Relaxed surfaces of Al3Ru4Mg2 (I4/mmm)

Miller indices refer to the conventional cell with roughly a = 3.0 Å, c = 28.1 Å. A slab's termination, or an adsorbate's site, needn't be the most stable one. Unless it was free, the lattice is the bulk crystal's, which may come from another functional.

A (001) slab (3 Al, 2 Mg and 4 Ru atoms), relaxed in RPBE:
9
Lattice="3.0656 0 0 0 3.0656 0 0 0 26.5781" pbc="T T F"
Mg 0 0 7.254
Ru 1.533 1.533 8.872
Al 0 0 10.322
Ru 1.533 1.533 11.819
Al 0 0 13.289
Ru 1.533 1.533 14.759
Al 0 0 16.256
Ru 1.533 1.533 17.706
Mg 0 0 19.324

A (001) slab with N added as an adsorbate (12 Al, 8 Mg, 1 N and 16 Ru atoms), relaxed in RPBE with the first 24 atoms held:
37
Lattice="6.1312 0 0 0 6.1312 0 0 0 26.5781" pbc="T T F"
Mg 0 0 6.004
Mg 3.066 0 6.004
Mg 0 3.066 6.004
Mg 3.066 3.066 6.004
Ru 1.533 1.533 7.622
Ru 4.598 1.533 7.622
Ru 1.533 4.598 7.622
Ru 4.598 4.598 7.622
Al 0 0 9.072
Al 3.066 0 9.072
Al 0 3.066 9.072
Al 3.066 3.066 9.072
Ru 1.533 1.533 10.569
Ru 4.598 1.533 10.569
Ru 1.533 4.598 10.569
Ru 4.598 4.598 10.569
Al 0 0 12.039
Al 3.066 0 12.039
Al 0 3.066 12.039
Al 3.066 3.066 12.039
Ru 1.533 1.533 13.509
Ru 4.598 1.533 13.509
Ru 1.533 4.598 13.509
Ru 4.598 4.598 13.509
Al 0.004 3.069 15.02
Al 3.062 3.069 15.02
Al 0.004 6.128 15.02
Al 3.062 6.128 15.02
Ru 1.533 1.533 16.452
Ru 4.598 1.533 16.548
Ru 1.533 4.598 16.452
Ru 4.598 4.598 16.452
Mg 0.047 3.113 18.223
Mg 3.018 3.113 18.223
Mg 0.047 6.084 18.223
Mg 3.018 6.084 18.223
N 1.533 4.598 18.595
